Relaxed structures: amorphous SiO2/HfO2 with an oxide layer of 75% In and 25% Sc

Each slab has the added oxide between SiO2 below and HfO2 above. Learned potentials melted, quenched and relaxed it. DFT then relaxed only its middle, for up to 12 steps.

A slab (Hf24In6O108Sc2Si24), relaxed in r2SCAN:
164
Lattice="10.5 0 0 0 10.5 0 0 0 29" pbc="T T F"
O 5.545 3.432 5.346
O 0.218 3.483 5.341
O 7.656 1.917 5.414
O 2.867 2.865 5.379
O 0.972 0.906 5.477
O 0.403 8.743 5.534
O 8.999 10.304 5.534
O 10.279 6.094 5.651
O 8.203 4.44 5.75
Si 1.363 2.436 5.868
Si 7.058 3.302 5.962
Si 9.795 4.607 6.101
O 2.228 7.192 6.064
Si 0.024 10.211 6.056
Si 4.264 2.882 6.225
Si 7.805 0.562 6.279
Si 0.621 7.326 6.274
O 6.435 10.212 6.275
O 4.045 9.175 6.524
O 4.459 1.349 6.754
Si 3.308 7.849 7.073
Si 5.028 10.358 7.057
O 4.31 6.599 7.362
O 1.403 2.57 7.489
O 6.815 3.069 7.533
O 4.238 3.925 7.482
O 10.083 4.404 7.713
O 0.079 10.281 7.693
O 8.265 0.832 7.824
O 2.075 5.135 7.894
O 0.199 7.421 7.859
Si 3.682 5.298 8.116
Si 1.043 3.939 8.289
O 2.537 8.238 8.461
O 5.268 10.115 8.636
Si 9.358 0.05 8.745
Si 1.1 7.907 9.147
Si 6.777 3.173 9.152
O 6.653 4.779 9.324
O 8.648 9.118 9.291
O 5.604 2.113 9.614
O 4.309 5.633 9.64
O 6.437 7.532 9.61
O 0.934 3.671 9.828
O 9.873 0.98 9.929
Si 5.464 0.531 9.952
Si 5.883 6.019 10.027
O 0.966 6.613 10.145
O 0.854 9.125 10.147
O 7.951 2.745 10.209
Si 7.358 8.769 10.228
O 6.789 10.281 10.479
In 1.022 0.465 10.939
O 4.279 0.327 11.05
O 9.107 5.87 11.227
Si 0.884 3.5 11.407
Si 0.18 6.26 11.503
O 6.341 5.908 11.597
O 1.996 2.36 11.696
Si 8.412 2.701 11.762
O 7.565 8.286 11.807
O 10.017 2.818 11.916
O 0.976 4.948 12.107
Si 7.824 5.57 12.215
O 7.763 3.975 12.517
O 0.243 7.412 12.627
Si 4.435 10.34 12.625
O 8.043 1.441 12.721
O 3.699 8.917 12.821
O 1.169 0.028 12.92
O 6.011 10.118 12.909
Si 7 8.898 13.213
In 1.824 8.613 13.41
O 4.032 1.013 13.644
O 8.173 6.276 13.637
In 2.144 1.693 13.703
O 8.449 9.573 13.816
Si 8.37 0.72 14.139
Sc 9.623 7.818 14.434
O 6.355 8.198 14.519
O 9.71 1.181 14.864
O 1.73 3.108 15.025
O 0.835 8.244 15.115
O 7.133 0.779 15.22
O 5.862 4.246 15.352
In 7.36 5.61 15.483
In 10.379 2.928 15.687
In 5.875 2.342 15.916
Sc 6.034 9.56 16.031
O 8.832 4.16 16.082
O 8.579 7.346 16.056
O 4.707 0.576 16.385
O 4.993 8.791 17.63
O 7.407 9.555 17.604
O 7.468 2.296 17.765
O 10.044 2.309 17.77
O 2.321 2.402 17.817
O 4.833 2.685 17.827
O 7.395 5.774 17.754
O 2.217 5.87 17.821
O 2.433 9.389 17.846
O 4.686 5.857 17.921
O 9.931 9.403 17.921
Hf 3.434 0.695 17.997
O 9.919 5.863 17.994
Hf 8.761 7.602 18.029
Hf 8.671 4.145 18.148
Hf 8.689 0.612 18.215
Hf 3.414 7.549 18.225
Hf 3.411 4.19 18.254
Hf 6.084 5.86 19.349
Hf 6.094 9.308 19.316
Hf 0.88 2.361 19.377
Hf 6.118 2.375 19.379
Hf 0.828 5.889 19.392
Hf 0.887 9.377 19.355
O 7.243 7.64 19.452
O 1.946 0.635 19.589
O 4.695 0.561 19.602
O 7.24 0.572 19.638
O 7.2 4.094 19.611
O 1.975 4.121 19.664
O 1.983 7.63 19.651
O 9.926 0.675 19.822
O 9.947 4.036 19.8
O 9.983 7.636 19.817
O 4.669 4.131 19.866
O 4.684 7.637 19.853
O 0.588 2.364 21.488
O 5.837 2.363 21.486
O 0.589 5.865 21.489
O 5.839 5.865 21.489
O 0.589 9.364 21.488
O 5.839 9.363 21.489
O 3.31 2.362 21.683
O 8.56 2.361 21.682
O 3.31 5.86 21.683
O 8.561 5.861 21.684
O 3.311 9.359 21.684
O 8.56 9.361 21.684
Hf 4.423 0.611 21.971
Hf 9.674 0.611 21.971
Hf 4.424 4.11 21.971
Hf 9.675 4.11 21.972
Hf 4.425 7.611 21.973
Hf 9.674 7.612 21.972
Hf 1.838 2.36 23.072
Hf 7.087 2.359 23.072
Hf 1.838 5.859 23.074
Hf 7.089 5.859 23.073
Hf 1.839 9.358 23.073
Hf 7.088 9.359 23.072
O 0.542 0.613 23.445
O 5.792 0.615 23.445
O 0.542 4.113 23.446
O 5.793 4.113 23.444
O 0.542 7.615 23.448
O 5.792 7.613 23.447
O 2.984 0.609 23.494
O 8.234 0.609 23.494
O 2.984 4.109 23.497
O 8.234 4.109 23.496
O 2.983 7.607 23.496
O 8.233 7.609 23.496

A slab (Hf24In6O108Sc2Si24), relaxed in r2SCAN:
164
Lattice="10.5 0 0 0 10.5 0 0 0 29" pbc="T T F"
O 1.528 5.65 5.295
O 10.086 7.745 5.394
O 4.692 8.739 5.436
O 2.846 0.21 5.543
O 2.357 2.89 5.496
O 7.409 8.107 5.482
O 0.362 1.265 5.57
O 3.949 4.829 5.92
O 2.122 8.178 5.915
Si 2.369 4.428 6.05
Si 0.961 7.053 5.976
O 8.904 10.155 5.964
Si 1.901 1.433 6.058
Si 8.849 8.543 6.115
Si 3.306 9.261 6.142
O 8.444 2.309 6.195
O 6.804 4.389 6.208
Si 5.981 8.136 6.246
Si 9.491 1.085 6.415
Si 5.364 5.053 6.689
O 5.612 6.641 6.729
Si 8.04 3.655 7.019
O 9.398 4.539 7.271
O 1.598 4.3 7.505
O 0.579 6.617 7.493
O 6.166 9.104 7.554
O 1.927 1.31 7.691
O 8.875 8.168 7.689
O 3.611 9.394 7.742
O 9.86 1.13 8.003
Si 0.256 5.11 8.009
O 5.057 4.369 8.12
O 7.438 3.297 8.496
Si 4.966 9.235 8.633
Si 0.757 1.27 8.807
Si 9.455 7.4 9.032
Si 6.039 3.694 9.215
O 10.23 5.639 9.44
O 4.642 7.869 9.434
O 5.198 2.463 9.732
O 0.584 2.595 9.741
O 0.154 8.226 9.671
O 5.18 10.414 9.683
O 1.036 0.102 9.867
O 8.198 6.98 9.913
O 6.491 4.63 10.495
Si 5.143 1.169 10.693
Si 0.961 9.207 10.685
Si 3.848 7.82 10.848
O 2.5 8.72 10.879
O 2.337 3.94 10.976
O 3.36 6.296 11.041
In 8.828 5.416 11.118
Si 1.015 3.053 11.239
O 3.783 1.33 11.516
O 6.466 1.171 11.6
O 10.337 3.959 11.926
Si 3.087 4.995 11.922
O 4.96 8.236 11.926
Si 6.094 4.646 12.123
O 0.133 9.265 12.071
O 1.398 1.849 12.341
O 4.536 4.387 12.381
O 6.524 6.11 12.565
O 8.844 1.585 12.665
O 7.075 3.52 12.703
O 9.46 6.472 12.715
Si 7.279 1.869 12.823
O 7.502 8.439 12.816
Si 3.009 1.348 12.965
Si 6.1 7.668 12.961
O 2.306 5.227 13.309
Hf 9.387 8.495 13.422
O 3.261 10.38 13.545
In 0.275 5.336 13.822
In 10.331 1.97 13.948
O 3.314 2.559 13.936
O 6.671 1.357 14.213
O 5.352 7.726 14.374
O 0.235 7.303 14.707
O 8.801 9.911 14.685
O 1.116 0.728 14.941
Sc 3.731 4.252 14.88
In 4.338 9.409 14.944
O 10.043 3.805 15.02
O 5.629 4.529 15.267
Hf 7.576 0.554 15.784
O 2.51 5.679 15.969
O 5.975 9.882 16.154
Si 0.357 0.333 16.28
O 9.566 1.38 16.287
Hf 1.381 7.389 16.302
O 2.818 8.83 16.326
O 0 9.252 16.549
O 7.405 2.528 16.652
O 3.829 3.346 16.743
Hf 9.27 3.453 17.031
Hf 5.87 3.946 17.068
O 7.867 4.937 17.642
O 0.765 3.424 17.656
O 0.733 6.049 17.655
O 1.071 0.591 17.763
Hf 2.5 4.506 17.805
O 4.268 0.514 17.924
O 4.55 5.355 17.967
O 7.881 10.457 17.953
In 5.903 9.45 18.216
Hf 2.707 9.766 18.258
Sc 9.75 9.457 18.492
O 6.444 7.535 18.785
O 1.198 8.474 18.752
O 9.209 2.659 18.928
O 4.046 8.415 18.862
O 6.051 2.634 18.985
O 9.245 7.7 19.127
O 2.77 2.981 19.336
Hf 7.864 6.173 19.297
Hf 7.729 1.418 19.436
In 0.794 2.023 19.407
Hf 4.316 1.712 19.509
Hf 4.614 6.6 19.455
Hf 0.599 6.713 19.515
O 2.544 5.771 19.692
O 6.051 0.198 19.983
O 2.646 0.311 19.991
O 9.582 0.281 19.971
O 9.647 5.349 19.994
O 6.159 5.369 20.05
O 0.85 1.423 21.598
O 4.351 1.421 21.6
O 7.853 1.424 21.599
O 0.853 6.671 21.597
O 4.352 6.671 21.595
O 7.851 6.674 21.597
O 0.856 4.145 21.793
O 4.354 4.145 21.794
O 7.854 4.146 21.793
O 0.858 9.396 21.795
O 4.354 9.395 21.795
O 7.854 9.397 21.794
Hf 2.607 0.01 22.085
Hf 6.104 0.01 22.084
Hf 9.606 0.01 22.082
Hf 2.604 5.26 22.081
Hf 6.104 5.26 22.081
Hf 9.605 5.26 22.079
Hf 0.854 2.673 23.182
Hf 4.354 2.675 23.184
Hf 7.854 2.675 23.182
Hf 0.855 7.923 23.181
Hf 4.354 7.922 23.181
Hf 7.853 7.924 23.181
O 2.602 1.382 23.554
O 6.104 1.381 23.554
O 9.604 1.378 23.554
O 2.604 3.823 23.611
O 6.105 3.822 23.608
O 9.604 3.819 23.605
O 2.606 6.631 23.551
O 6.102 6.63 23.551
O 9.603 6.628 23.552
O 2.605 9.072 23.613
O 6.104 9.071 23.61
O 9.605 9.068 23.605

A slab (Hf24In6O108Sc2Si24), relaxed in r2SCAN:
164
Lattice="10.5 0 0 0 10.5 0 0 0 29" pbc="T T F"
O 2.196 9.582 5.266
O 3.457 1.497 5.405
O 4.907 9.695 5.425
O 3.56 4.339 5.648
O 2.229 6.995 5.551
O 10.252 8.343 5.782
Si 3.481 10.419 5.836
Si 1.383 8.343 5.985
O 7.583 8.795 6.036
Si 3.714 2.834 6.335
Si 2.72 5.62 6.315
O 10.402 2.577 6.546
Si 6.082 9.27 6.501
O 9.355 0.16 6.621
O 1.267 4.969 6.636
Si 9.071 9.065 6.692
O 5.261 2.635 6.856
O 6.335 0.138 7.316
Si 0.986 3.529 7.31
Si 9.438 1.567 7.402
O 2.467 2.821 7.432
O 5.471 8.047 7.365
O 3.37 10.364 7.477
O 7.912 2.169 7.555
O 3.667 6.087 7.561
O 1.453 8.596 7.591
Si 6.341 1.71 7.672
O 9.073 8.654 8.281
Si 4.519 7.212 8.374
Si 2.511 9.425 8.495
O 0.241 3.894 8.683
O 10.253 1.353 8.796
O 9.43 6.233 9.021
O 3.45 8.221 9.085
O 5.788 1.775 9.187
O 5.416 6.551 9.509
Si 9.133 7.711 9.549
O 1.744 10.35 9.527
Si 10.324 5.063 9.728
Si 0.686 0.952 10.059
O 7.721 7.688 10.309
O 1.107 5.803 10.377
O 10.345 8.177 10.502
O 4.777 10.077 10.484
Si 5.298 1.081 10.568
Si 6.492 6.703 10.708
O 1.486 2.15 10.759
O 9.489 4.407 10.949
O 6.98 5.194 11.006
O 4.112 2.019 11.192
O 10.391 0.166 11.296
O 6.65 1.113 11.481
O 2.773 4.269 11.507
Si 0.491 9.116 11.627
Si 2.738 2.686 11.673
Si 1.992 5.664 11.723
In 3.986 8.649 11.7
Si 8.204 4.634 11.92
O 3.2 6.709 11.928
O 2.023 9.204 11.911
O 5.793 7.436 11.958
O 7.872 3.192 12.542
Si 7.088 1.827 12.844
O 10.238 8.78 13.043
O 8.378 5.699 13.103
O 1.157 5.905 13.155
O 2.457 2.513 13.251
O 5.706 2.102 13.645
In 9.802 0.199 13.715
O 7.965 0.898 13.823
O 4.152 8.451 13.887
In 9.493 7.089 14.025
In 5.999 7.253 14.049
In 2.903 6.659 14.149
O 7.73 8.338 14.242
O 0.821 1.099 14.627
O 4.754 5.607 14.572
Si 2.265 1.797 14.682
O 3.682 0.906 14.785
Si 5.225 1.434 15.02
O 5.811 0.029 15.559
O 9.653 9.817 15.715
Sc 3.92 9.282 15.761
Sc 7.45 9.382 15.887
O 2.345 2.689 16.021
O 9.348 6.892 16.022
O 2.591 7.44 16.011
O 5.59 2.573 16.126
O 5.77 8.002 16.118
O 2.072 9.991 16.169
In 5.142 4.677 16.337
Si 0.538 10.047 16.532
O 6.72 5.611 17.468
O 0.337 0.787 17.613
O 0.478 8.793 17.722
O 7.623 0.702 17.773
O 4.087 6.139 17.801
O 4.086 0.988 17.873
O 4.115 3.558 17.915
O 0.698 6.182 17.916
Hf 9.47 7.282 17.872
O 7.661 8.469 17.85
O 4.053 8.742 17.906
Hf 2.393 2.252 18.004
O 7.617 3.216 17.966
O 0.478 3.289 18.026
Hf 2.384 7.308 18.023
Hf 5.767 7.375 18.086
Hf 5.883 2.003 18.197
Hf 9.274 2.106 18.342
O 9.107 5.808 19.222
Hf 7.405 4.717 19.346
Hf 0.558 4.759 19.396
Hf 7.594 9.89 19.404
Hf 4.002 10.088 19.4
O 2.195 0.691 19.46
Hf 4.051 4.842 19.505
Hf 0.541 9.989 19.484
O 5.853 0.575 19.637
O 9.322 0.655 19.735
O 2.356 5.918 19.658
O 5.798 3.304 19.843
O 2.344 3.387 19.806
O 5.795 5.938 19.765
O 2.238 8.636 19.784
O 5.857 8.6 19.8
O 9.374 8.587 19.816
O 9.291 3.377 19.927
O 0.555 4.496 21.533
O 4.054 4.495 21.535
O 7.556 4.497 21.534
O 0.555 9.744 21.515
O 4.051 9.743 21.515
O 7.554 9.744 21.517
O 0.556 1.973 21.724
O 4.059 1.97 21.724
O 7.558 1.973 21.725
O 0.555 7.218 21.716
O 4.056 7.218 21.718
O 7.556 7.218 21.717
Hf 2.308 3.087 22.02
Hf 5.807 3.087 22.02
Hf 9.307 3.088 22.02
Hf 2.306 8.335 22
Hf 5.806 8.335 22
Hf 9.306 8.334 22
Hf 0.557 0.498 23.103
Hf 4.057 0.496 23.103
Hf 7.558 0.498 23.104
Hf 0.556 5.754 23.113
Hf 4.056 5.755 23.114
Hf 7.555 5.755 23.114
O 2.307 1.648 23.539
O 5.809 1.647 23.542
O 9.307 1.647 23.542
O 2.304 4.462 23.488
O 5.806 4.463 23.488
O 9.305 4.462 23.489
O 2.305 6.904 23.533
O 5.806 6.905 23.535
O 9.305 6.904 23.535
O 2.307 9.71 23.468
O 5.805 9.709 23.467
O 9.309 9.707 23.468

A slab (Hf24In6O108Sc2Si24), relaxed in r2SCAN:
164
Lattice="10.5 0 0 0 10.5 0 0 0 29" pbc="T T F"
O 2.8 1.732 5.252
O 3.78 4.45 5.346
O 2.109 9.531 5.485
O 5.702 6.305 5.601
O 2.849 6.98 5.677
Si 3.501 2.99 6.035
Si 4.111 5.93 5.996
O 8.087 7.658 6.071
Si 2.239 0.499 6.183
Si 1.842 8.138 6.326
O 0.204 7.961 6.383
O 4.866 2.257 6.525
O 8.111 5.045 6.473
Si 7.133 6.383 6.473
O 0.777 1.049 6.61
O 9.102 10.183 6.588
Si 9.228 8.556 6.84
O 8.94 2.442 6.898
Si 9.775 1.052 7.197
O 2.535 3.349 7.299
O 3.264 0.193 7.464
Si 8.142 3.76 7.498
O 4.159 5.885 7.62
O 6.579 3.515 7.776
O 2.259 8.384 7.895
Si 5.511 2.351 7.999
O 6.653 6.576 8.015
O 4.837 8.443 8.029
O 8.918 8.432 8.431
Si 3.508 9.333 8.358
Si 5.133 6.892 8.463
O 6.283 1.079 8.645
O 9.939 0.973 8.817
Si 2.794 3.078 8.868
O 8.663 4.085 9.009
O 4.367 2.756 9.068
O 1.927 1.712 9.367
O 0.654 9.615 9.735
Si 0.68 0.762 9.828
O 2.241 4.227 9.838
Si 9.836 8.618 9.808
O 3.639 9.695 9.93
O 5.154 6.443 9.985
O 0.077 7.184 10.037
Si 6.526 1.338 10.316
Si 8.781 3.358 10.449
O 8.086 1.863 10.464
O 10.387 3.304 10.667
O 2.748 6.966 10.659
O 6.068 10.357 10.896
Si 1.275 3.97 11.123
Si 1.219 6.879 11.129
O 5.691 2.417 11.157
O 8.937 8.991 11.15
Si 4.603 9.696 11.247
Si 4.229 6.678 11.273
O 0.384 0.998 11.386
O 8.128 4.25 11.641
O 0.912 5.409 11.71
O 4.761 8.143 11.846
O 2.113 3.135 12.226
In 6.027 4.11 12.328
O 4.383 5.458 12.283
O 3.924 0.018 12.448
O 1.073 7.864 12.407
Si 8.674 9.327 12.749
Si 10.454 1.305 12.904
O 9.287 0.256 13.196
O 7.129 9.381 13.263
O 6.901 5.883 13.372
O 10.112 2.771 13.489
In 8.785 4.971 13.546
O 1.444 0.997 13.675
Si 2.301 2.434 13.655
O 9.413 8.238 13.724
In 5.579 0.67 13.793
O 6.595 2.615 13.779
Si 0.338 7.446 13.821
O 3.864 2.116 13.962
In 6.114 7.705 14.131
O 10.482 5.938 14.166
Sc 2.812 9.709 14.23
O 4.696 9.256 14.574
O 1.527 8.012 14.806
O 1.976 3.27 15.031
O 8.666 4.22 15.504
Sc 7.524 2.513 15.584
In 10.499 3.124 15.729
In 4.089 3.008 15.82
O 5.672 1.414 15.893
O 9.126 1.411 15.923
O 6.327 7.018 16.047
O 2.283 10.103 16.089
Hf 1.844 8.19 16.833
O 4.36 4.508 17.194
O 0.104 7.276 17.285
O 3.663 7.378 17.296
O 0.129 4.472 17.437
Hf 5.42 6.232 17.53
O 0.534 1.956 17.577
O 3.712 2.055 17.596
O 7.371 2.265 17.645
Hf 9.205 5.829 17.738
O 7.364 10.184 17.705
O 7.29 5.114 17.778
O 0.405 9.858 17.8
Hf 9.137 0.942 17.917
O 4.016 10.07 17.869
Hf 2.157 0.741 18.044
Hf 5.617 0.909 17.953
O 8.773 7.514 18.98
O 5.69 7.637 19.006
O 1.957 7.882 18.987
Hf 0.492 3.466 19.194
Hf 3.796 3.604 19.179
Hf 7.266 3.622 19.191
Hf 0.064 8.538 19.237
Hf 3.848 8.667 19.216
Hf 7.285 8.891 19.239
O 9.165 2.381 19.336
O 5.561 2.381 19.351
O 2.153 2.301 19.466
O 2.154 4.809 19.628
O 5.5 4.905 19.627
O 9.221 4.934 19.583
O 5.677 10.143 19.713
O 9.099 10.062 19.657
O 2.255 10.196 19.73
O 0.372 3.724 21.311
O 3.873 3.723 21.307
O 7.373 3.722 21.309
O 0.371 8.973 21.307
O 3.873 8.971 21.308
O 7.372 8.972 21.309
O 0.373 1 21.505
O 3.873 0.999 21.504
O 7.373 0.999 21.506
O 3.873 6.249 21.506
O 7.374 6.249 21.505
O 0.374 6.251 21.502
Hf 2.122 5.137 21.793
Hf 5.623 5.137 21.793
Hf 9.123 5.136 21.793
Hf 2.122 10.387 21.79
Hf 5.623 10.386 21.792
Hf 9.122 10.388 21.792
Hf 0.373 2.473 22.893
Hf 3.873 2.473 22.891
Hf 7.373 2.474 22.893
Hf 0.373 7.722 22.891
Hf 3.873 7.723 22.892
Hf 7.375 7.721 22.892
O 2.122 1.326 23.316
O 5.623 1.327 23.317
O 9.123 1.328 23.318
O 2.126 3.767 23.265
O 5.619 3.767 23.266
O 9.12 3.769 23.267
O 2.122 6.576 23.317
O 5.624 6.576 23.317
O 9.126 6.576 23.318
O 2.121 9.017 23.263
O 5.622 9.017 23.266
O 9.122 9.017 23.265

A slab (Hf24In6O108Sc2Si24), relaxed in r2SCAN:
164
Lattice="10.5 0 0 0 10.5 0 0 0 29" pbc="T T F"
O 2.996 5.014 5.149
O 5.246 6.572 5.49
O 5.366 3.873 5.55
Si 4.455 5.193 5.852
O 0.257 4.085 6.114
O 7.318 8.254 6.085
Si 1.819 4.564 6.217
O 7.016 1.911 6.289
O 10.146 8.079 6.439
Si 5.887 7.631 6.575
O 3.101 0.407 6.67
O 2.465 3.141 6.738
Si 5.922 2.995 6.81
O 4.772 8.794 6.827
O 1.563 6.036 6.88
Si 8.675 8.676 6.922
O 8.685 10.321 6.971
Si 8.118 1.306 7.323
Si 0.922 7.451 7.319
O 2.119 8.527 7.256
Si 3.167 1.871 7.418
O 9.255 2.443 7.434
Si 3.418 9.474 7.403
O 4.248 5.209 7.51
O 4.739 2.2 7.566
Si 10.026 3.853 7.567
O 6.521 4.073 7.901
O 6.17 6.789 7.948
O 9.201 5.213 7.967
O 8.483 7.932 8.348
Si 5.619 5.339 8.42
O 7.323 1.287 8.737
O 0.644 3.569 8.721
O 0.328 7.123 8.813
O 2.486 1.594 8.874
Si 9.276 6.598 8.866
O 3.622 9.763 9.006
Si 2.929 0.421 9.882
O 2.257 5.569 9.857
Si 1.508 4.18 9.986
O 5.218 5.41 9.978
Si 7.195 2.071 10.154
O 8.338 3.247 10.243
O 8.941 5.921 10.348
O 5.728 2.787 10.361
O 1.615 0.092 10.764
O 2.764 3.272 10.811
O 4.045 1.002 10.904
Si 9.148 4.423 11.023
Si 4.319 2.575 11.106
O 0.29 4.127 11.1
O 7.378 0.902 11.232
In 3.689 6.008 11.287
O 3.067 9.143 12.259
O 5.789 9.513 12.276
Si 1.903 10.273 12.334
Si 7.131 10.423 12.5
O 4.438 3.098 12.633
O 8.703 4.314 12.581
O 8.443 9.441 12.626
O 4.599 7.162 12.699
O 2.176 5.332 12.828
Sc 1.875 3.243 12.928
Si 4.519 8.748 12.927
O 0.571 9.699 12.988
O 2.429 1.07 13.155
O 0.099 2.544 13.344
Si 9.678 9.263 13.656
O 6.963 0.841 13.771
Si 9.481 3.562 13.819
In 0.957 6.357 14.13
O 9.869 7.715 14.137
Si 4.493 3.34 14.28
O 5.256 4.76 14.389
O 4.338 9.271 14.496
O 2.908 3.256 14.668
O 10.197 4.789 14.678
In 3.44 0.875 15.002
O 8.496 3.034 15.004
O 5.096 2.112 15.147
O 9.337 10.013 15.082
O 7.443 6.372 15.253
Si 6.043 5.59 15.522
In 7.796 1.068 15.57
O 1.829 6.929 15.926
Sc 8.724 4.875 16.138
In 3.457 8.243 16.089
In 8.541 8.219 16.114
O 2.29 10.149 16.134
O 5.072 6.684 16.252
O 7.031 9.716 16.462
O 6.611 4.452 16.598
O 9.63 6.561 16.839
O 7.433 1.619 17.654
O 2.242 1.699 17.826
O 9.567 4.129 17.812
Hf 0.885 6.823 17.819
O 10.066 8.87 17.826
Hf 1.168 10.356 17.844
O 10.21 1.372 17.933
O 2.096 8.448 17.936
O 4.679 8.635 17.922
O 1.669 4.942 18.031
O 4.98 1.465 18.079
O 4.588 4.881 18.174
Hf 5.764 6.683 18.244
Hf 6.151 10.234 18.194
Hf 0.878 3.107 18.353
Hf 6.105 3.294 18.35
O 7.317 7.993 18.432
O 7.078 5.357 18.95
Hf 8.796 1.428 19.408
Hf 3.534 1.513 19.516
Hf 8.938 8.617 19.501
Hf 8.823 4.795 19.569
Hf 3.215 4.994 19.585
Hf 3.372 8.539 19.58
O 2.3 10.32 19.555
O 7.607 10.277 19.555
O 7.594 3.071 19.724
O 2.222 6.772 19.685
O 2.281 3.193 19.848
O 9.846 6.683 19.768
O 10.15 3.136 20.028
O 4.853 3.171 20.02
O 4.786 6.843 19.976
O 4.826 10.187 20
O 10.086 10.258 20.038
O 8.927 8.463 21.65
O 3.663 1.474 21.664
O 8.914 1.474 21.653
O 3.664 4.953 21.663
O 8.915 4.951 21.655
O 3.676 8.463 21.659
O 6.203 8.462 21.847
O 0.944 1.465 21.86
O 6.192 1.464 21.859
O 0.944 4.958 21.86
O 6.193 4.958 21.859
O 0.955 8.461 21.85
Hf 10.327 3.21 22.143
Hf 5.088 6.711 22.141
Hf 10.34 6.709 22.137
Hf 5.087 10.212 22.143
Hf 10.34 10.211 22.135
Hf 5.076 3.212 22.15
Hf 7.671 1.463 23.242
Hf 2.419 4.957 23.25
Hf 7.671 4.958 23.243
Hf 2.425 8.46 23.244
Hf 7.677 8.461 23.235
Hf 2.418 1.462 23.251
O 3.714 3.213 23.632
O 8.964 3.212 23.622
O 3.722 6.71 23.614
O 8.972 6.71 23.605
O 3.721 10.213 23.615
O 8.973 10.214 23.604
O 1.27 3.21 23.673
O 6.522 3.212 23.672
O 1.281 6.714 23.668
O 6.532 6.715 23.663
O 1.28 10.208 23.666
O 6.533 10.209 23.665

A slab (Hf24In6O108Sc2Si24), relaxed in r2SCAN:
164
Lattice="10.5 0 0 0 10.5 0 0 0 29" pbc="T T F"
O 10.183 8.895 5.446
O 0.717 1.18 5.669
O 9.416 6.224 5.717
O 10.373 3.712 5.795
O 7.665 4.291 6.067
Si 0.645 10.102 6.141
O 4.187 0.811 6.164
O 5.076 3.48 6.209
Si 9.2 7.764 6.212
O 2.51 2.918 6.346
O 7.568 8.087 6.266
O 2.205 9.547 6.297
Si 9.216 4.729 6.371
Si 0.905 2.618 6.472
O 4.89 8.663 6.619
Si 3.995 2.358 6.738
Si 6.223 4.49 6.815
O 5.842 6.102 6.777
Si 3.746 9.859 6.838
Si 6.169 7.696 7.075
O 10.27 10.38 7.475
O 9.73 7.758 7.747
O 9.373 4.705 8.001
O 0.59 2.769 8.092
O 6.368 3.982 8.343
O 4.166 2.169 8.358
Si 9.988 9.17 8.488
O 3.679 10.112 8.458
O 6.127 0.39 8.64
O 6.428 7.874 8.698
Si 10.389 3.931 9.014
O 3.888 4.845 8.95
Si 4.596 0.791 9.121
O 0.977 9.071 9.109
O 8.571 9.499 9.165
O 1.161 4.877 9.332
Si 5.358 4.446 9.517
Si 7.489 0.156 9.584
O 2.502 7.003 9.619
O 8.353 1.502 9.8
Si 2.597 5.387 9.82
O 6.011 5.737 10.242
Si 6.185 7.327 10.214
Si 1.596 8.144 10.284
O 9.745 3.536 10.405
O 5.405 3.283 10.649
O 4.256 0.873 10.682
O 4.869 7.976 10.899
Si 8.971 2.302 11.087
O 6.972 10.245 11.079
O 7.396 7.696 11.22
O 2.552 9.093 11.204
O 2.906 4.983 11.319
O 0.473 7.576 11.315
O 7.722 2.906 11.923
Si 3.849 8.529 12.005
Si 7.628 9.088 12.026
O 9.916 1.535 12.12
Si 6.156 3.101 12.063
O 9.221 9.301 12.172
Si 4.26 0.842 12.292
Si 10.326 8.192 12.698
O 5.466 1.815 12.832
O 4.437 9.817 12.78
O 5.827 4.431 12.945
In 0.924 0.542 13.002
O 2.888 1.365 13.001
In 3.878 5.283 13.01
O 3.497 7.389 13.117
O 0.917 9.084 13.526
O 6.916 9.228 13.471
O 9.588 7.116 13.602
O 2.472 3.957 13.823
O 6.609 6.767 14.155
O 10.307 4.04 14.429
O 7.582 3.089 14.724
Si 6.585 8.255 14.734
Si 1.285 4.548 14.764
O 0.868 1.483 14.884
Hf 6.5 4.93 14.86
Sc 2.923 2.205 14.991
O 4.405 5.754 15.136
O 1.28 6.153 15.069
In 3.078 7.347 15.238
Hf 9.555 2.396 15.322
O 4.478 0.877 15.49
O 5.009 3.396 15.456
O 5.165 8.62 15.508
In 9.591 6.883 15.603
O 8.211 0.815 15.65
Hf 6.343 1.784 15.706
O 7.797 8.43 15.82
O 8.201 5.329 15.89
O 1.822 3.748 16.141
O 2.626 8.821 16.565
Hf 4.43 9.917 16.948
In 4.416 4.715 17.055
O 10.08 8.478 17.073
O 9.678 3.15 17.173
Hf 8.328 9.839 17.232
O 6.336 0.166 17.275
O 10.04 0.523 17.436
O 2.735 0.65 17.423
O 6.661 2.932 17.37
O 2.774 6.064 17.426
O 6.267 5.655 17.509
O 10.028 5.739 17.643
Hf 1.14 9.782 17.683
Hf 8.127 4.556 17.848
Hf 1.253 4.616 17.939
O 3.369 3.527 18.312
O 4.688 8.357 18.464
O 7.919 8.315 18.622
In 6.532 1.698 19.039
Hf 9.83 1.9 18.995
Hf 6.323 7.089 18.997
Sc 9.851 7.275 18.992
Hf 2.81 1.828 19.077
O 1.02 3.053 19.138
Hf 2.983 7.201 19.06
O 1.29 8.384 19.07
O 8.249 0.473 19.344
O 8.294 3.163 19.338
O 4.608 0.845 19.41
O 8.088 5.887 19.445
O 1.127 0.532 19.475
O 1.312 5.853 19.547
O 4.61 5.983 19.566
O 2.903 1.785 21.145
O 6.402 1.782 21.146
O 9.908 1.787 21.147
O 2.901 7.034 21.144
O 6.405 7.031 21.142
O 9.913 7.037 21.145
O 2.899 4.507 21.342
O 6.402 4.505 21.339
O 9.903 4.507 21.338
O 2.904 9.757 21.345
O 6.403 9.755 21.339
O 9.905 9.757 21.344
Hf 1.154 0.372 21.631
Hf 4.652 0.371 21.63
Hf 8.152 0.369 21.631
Hf 1.152 5.624 21.628
Hf 4.65 5.619 21.624
Hf 8.151 5.619 21.626
Hf 2.899 3.034 22.731
Hf 6.399 3.033 22.73
Hf 9.902 3.036 22.731
Hf 2.903 8.283 22.731
Hf 6.403 8.281 22.728
Hf 9.905 8.285 22.733
O 1.152 1.743 23.104
O 4.651 1.738 23.104
O 8.148 1.738 23.102
O 1.153 6.991 23.104
O 4.654 6.986 23.097
O 8.153 6.988 23.097
O 1.148 4.185 23.157
O 4.651 4.179 23.152
O 8.151 4.18 23.153
O 1.155 9.433 23.161
O 4.654 9.428 23.155
O 8.151 9.429 23.156
